Relaxed structures: Pm-3m BaZrO3(110) on F-43m BeSe(110)

3 cells of BaZrO3(110) on 4 of BeSe(110), with [1-11] along [1-10]; the film is strained by +0.4% and +0.4% in the plane and −0.1% along its normal. The learned potential PET-MAD placed the film on the substrate, for up to three pairs of terminations. DFT then relaxed up to 6 Å on each side of the interface, with the rest of the substrate held and the rest of the film rigid, and the same atoms of each slab alone.

The interface (21 Ba, 40 Be, 63 O, 40 Se and 21 Zr atoms), relaxed in r2SCAN+rVV10:
185
Lattice="7.291 0 0 0 10.311 0 0 0 51.2" pbc="T T F"
Se 0.002 1.208 6.611
Se 3.648 1.208 6.611
Se 0.002 6.363 6.611
Se 3.648 6.363 6.611
Be 1.825 2.209 7.159
Be 5.47 2.209 7.159
Be 1.825 7.365 7.159
Be 5.47 7.365 7.159
Be 0.003 0.011 8.489
Be 3.648 0.011 8.489
Be 0.003 5.167 8.489
Be 3.648 5.167 8.489
Se 1.824 3.871 8.551
Se 5.47 3.871 8.551
Se 1.824 9.027 8.551
Se 5.47 9.027 8.551
Se 0.001 1.28 10.358
Se 3.646 1.28 10.358
Be 1.824 2.573 10.38
Be 5.47 2.573 10.38
Se 0.001 6.436 10.358
Se 3.646 6.436 10.358
Be 1.824 7.729 10.38
Be 5.47 7.729 10.38
Be 0 0 12.179
Be 3.646 0 12.179
Se 1.823 3.867 12.179
Se 5.468 3.867 12.179
Be 0 5.155 12.179
Be 3.646 5.155 12.179
Se 1.823 9.022 12.179
Se 5.468 9.022 12.179
Se 0 1.289 14.002
Se 3.646 1.289 14.002
Be 1.823 2.578 14.002
Be 5.468 2.578 14.002
Se 0 6.444 14.002
Se 3.646 6.444 14.002
Be 1.823 7.733 14.002
Be 5.468 7.733 14.002
Be 0 0 15.825
Be 3.646 0 15.825
Se 1.823 3.867 15.825
Se 5.468 3.867 15.825
Be 0 5.155 15.825
Be 3.646 5.155 15.825
Se 1.823 9.022 15.825
Se 5.468 9.022 15.825
Se 0 1.289 17.648
Se 3.646 1.289 17.648
Be 1.823 2.578 17.648
Be 5.468 2.578 17.648
Se 0 6.444 17.648
Se 3.646 6.444 17.648
Be 1.823 7.733 17.648
Be 5.468 7.733 17.648
Se 5.457 3.879 19.406
Be 3.63 10.306 19.434
Se 1.813 3.875 19.507
Be 3.631 5.177 19.511
Be 7.284 5.163 19.463
Se 1.839 8.996 19.481
Se 5.455 9.023 19.473
Be 0.021 10.274 19.453
Be 5.558 2.522 21.142
Se 0.035 1.23 21.24
Se 3.618 1.31 21.246
Se 7.281 6.509 21.248
Be 1.819 7.717 21.328
Be 5.423 7.726 21.287
Be 1.787 2.589 21.36
Se 3.634 6.422 21.406
Be 3.516 9.978 22.602
Se 5.632 3.723 22.851
Be 7.176 5.337 23.099
Be 7.1 0.256 23.226
Be 3.854 4.886 23.203
Se 5.338 9.09 23.198
Se 1.818 3.765 23.269
Se 1.712 8.968 23.291
O 7.056 6.173 24.377
O 7.025 1.067 24.516
O 4.146 5.229 24.676
Zr 5.626 0.491 25.849
O 4.235 2.088 25.807
Ba 6.695 3.87 25.776
Zr 3.114 3.985 25.844
Zr 0.554 7.232 25.844
Ba 4.3 7.373 25.825
Ba 1.886 0.53 25.928
O 6.691 8.965 26.073
O 1.85 5.601 26.169
O 1.756 2.944 27.169
O 1.922 8.223 27.183
O 4.245 9.881 27.2
O 6.645 1.296 27.343
O 6.666 6.429 27.276
O 4.291 4.578 27.388
Zr 3.07 9.026 28.731
O 1.85 0.444 28.77
Ba 4.296 2.141 28.762
Zr 0.652 2.186 28.787
O 6.738 3.883 28.825
Ba 1.855 5.606 28.792
Zr 5.496 5.58 28.79
O 4.278 7.297 28.769
Ba 6.715 9.028 28.779
O 6.718 1.296 30.241
O 1.858 3.015 30.241
O 4.288 4.733 30.241
O 6.718 6.452 30.241
O 1.858 8.17 30.241
O 4.288 9.889 30.241
Ba 1.858 0.437 31.723
Zr 5.503 0.437 31.723
O 4.288 2.155 31.723
Zr 3.073 3.874 31.723
Ba 6.718 3.874 31.723
O 1.858 5.592 31.723
Zr 0.643 7.311 31.723
Ba 4.288 7.311 31.723
O 6.718 9.03 31.723
O 6.718 1.296 33.204
O 1.858 3.015 33.204
O 4.288 4.733 33.204
O 6.718 6.452 33.204
O 1.858 8.17 33.204
O 4.288 9.889 33.204
O 1.858 0.437 34.685
Zr 0.643 2.155 34.685
Ba 4.288 2.155 34.685
O 6.718 3.874 34.685
Ba 1.858 5.592 34.685
Zr 5.503 5.592 34.685
O 4.288 7.311 34.685
Zr 3.073 9.03 34.685
Ba 6.718 9.03 34.685
O 6.718 1.296 36.166
O 1.858 3.015 36.166
O 4.288 4.733 36.166
O 6.718 6.452 36.166
O 1.858 8.17 36.166
O 4.288 9.889 36.166
Ba 1.858 0.437 37.647
Zr 5.503 0.437 37.647
O 4.288 2.155 37.647
Zr 3.073 3.874 37.647
Ba 6.718 3.874 37.647
O 1.858 5.592 37.647
Zr 0.643 7.311 37.647
Ba 4.288 7.311 37.647
O 6.718 9.03 37.647
O 6.718 1.296 39.128
O 1.858 3.015 39.128
O 4.288 4.733 39.128
O 6.718 6.452 39.128
O 1.858 8.17 39.128
O 4.288 9.889 39.128
O 1.847 0.428 40.62
Zr 0.672 2.173 40.624
Ba 4.295 2.154 40.575
O 6.708 3.865 40.62
Ba 1.865 5.591 40.575
Zr 5.533 5.61 40.624
O 4.278 7.302 40.62
Zr 3.102 9.047 40.624
Ba 6.726 9.028 40.575
O 6.557 1.181 41.894
O 4.127 4.618 41.894
O 1.697 8.055 41.894
O 1.726 2.923 42.236
O 6.587 6.36 42.236
O 4.157 9.797 42.236
Zr 5.69 0.563 43.542
Zr 3.26 4 43.542
Zr 0.829 7.437 43.542
Ba 1.903 0.465 43.626
Ba 6.764 3.902 43.626
Ba 4.334 7.339 43.626
O 4.156 2.06 43.659
O 1.726 5.497 43.659
O 6.587 8.934 43.659
O 6.988 1.488 44.611
O 4.558 4.925 44.611
O 2.128 8.362 44.611

The strained slab of Pm-3m BaZrO3(110) alone (21 Ba, 63 O and 21 Zr atoms), relaxed in r2SCAN+rVV10:
105
Lattice="7.291 0 0 0 10.311 0 0 0 33.6" pbc="T T F"
O 6.964 1.462 6.879
O 4.534 4.899 6.879
O 2.103 8.336 6.88
Ba 1.885 0.449 7.848
O 4.144 2.046 7.84
Ba 6.745 3.885 7.849
O 1.714 5.483 7.84
Ba 4.315 7.323 7.849
O 6.575 8.92 7.84
Zr 5.667 0.545 7.955
Zr 3.237 3.982 7.955
Zr 0.807 7.419 7.955
O 1.712 2.903 9.246
O 6.572 6.34 9.246
O 4.141 9.777 9.246
O 6.542 1.165 9.6
O 4.113 4.601 9.6
O 1.682 8.038 9.601
O 1.837 0.414 10.87
Ba 4.284 2.146 10.915
Zr 0.659 2.159 10.863
O 6.698 3.852 10.869
Ba 1.853 5.582 10.915
Zr 5.52 5.597 10.863
O 4.267 7.288 10.869
Zr 3.09 9.034 10.863
Ba 6.716 9.02 10.916
O 6.709 1.281 12.358
O 1.848 3 12.358
O 4.279 4.718 12.358
O 6.709 6.437 12.358
O 1.848 8.155 12.358
O 4.279 9.874 12.358
Ba 1.848 0.422 13.839
Zr 5.494 0.422 13.839
O 4.279 2.141 13.839
Zr 3.064 3.859 13.839
Ba 6.709 3.859 13.839
O 1.848 5.578 13.839
Zr 0.633 7.296 13.839
Ba 4.279 7.296 13.839
O 6.709 9.015 13.839
O 6.709 1.281 15.32
O 1.848 3 15.32
O 4.279 4.718 15.32
O 6.709 6.437 15.32
O 1.848 8.155 15.32
O 4.279 9.874 15.32
O 1.848 0.422 16.802
Zr 0.633 2.141 16.802
Ba 4.279 2.141 16.802
O 6.709 3.859 16.802
Ba 1.848 5.578 16.802
Zr 5.494 5.578 16.802
O 4.279 7.296 16.802
Zr 3.064 9.015 16.802
Ba 6.709 9.015 16.802
O 6.709 1.281 18.283
O 1.848 3 18.283
O 4.279 4.718 18.283
O 6.709 6.437 18.283
O 1.848 8.155 18.283
O 4.279 9.874 18.283
Ba 1.848 0.422 19.764
Zr 5.494 0.422 19.764
O 4.279 2.141 19.764
Zr 3.064 3.859 19.764
Ba 6.709 3.859 19.764
O 1.848 5.578 19.764
Zr 0.633 7.296 19.764
Ba 4.279 7.296 19.764
O 6.709 9.015 19.764
O 6.709 1.281 21.245
O 1.848 3 21.245
O 4.279 4.718 21.245
O 6.709 6.437 21.245
O 1.848 8.155 21.245
O 4.279 9.874 21.245
O 1.838 0.413 22.737
Ba 4.286 2.139 22.692
Zr 0.663 2.158 22.741
O 6.699 3.85 22.737
Ba 1.856 5.576 22.692
Zr 5.524 5.595 22.741
O 4.268 7.287 22.737
Zr 3.093 9.032 22.741
Ba 6.717 9.013 22.692
O 6.548 1.166 24.011
O 4.118 4.603 24.011
O 1.687 8.04 24.011
O 1.717 2.908 24.353
O 6.578 6.345 24.353
O 4.147 9.782 24.353
Ba 1.894 0.45 25.743
Zr 5.681 0.548 25.659
Ba 6.755 3.887 25.743
Zr 3.25 3.985 25.659
Ba 4.324 7.324 25.743
Zr 0.82 7.422 25.659
O 4.147 2.045 25.776
O 1.717 5.482 25.776
O 6.577 8.919 25.776
O 6.979 1.473 26.728
O 4.549 4.91 26.728
O 2.119 8.347 26.728
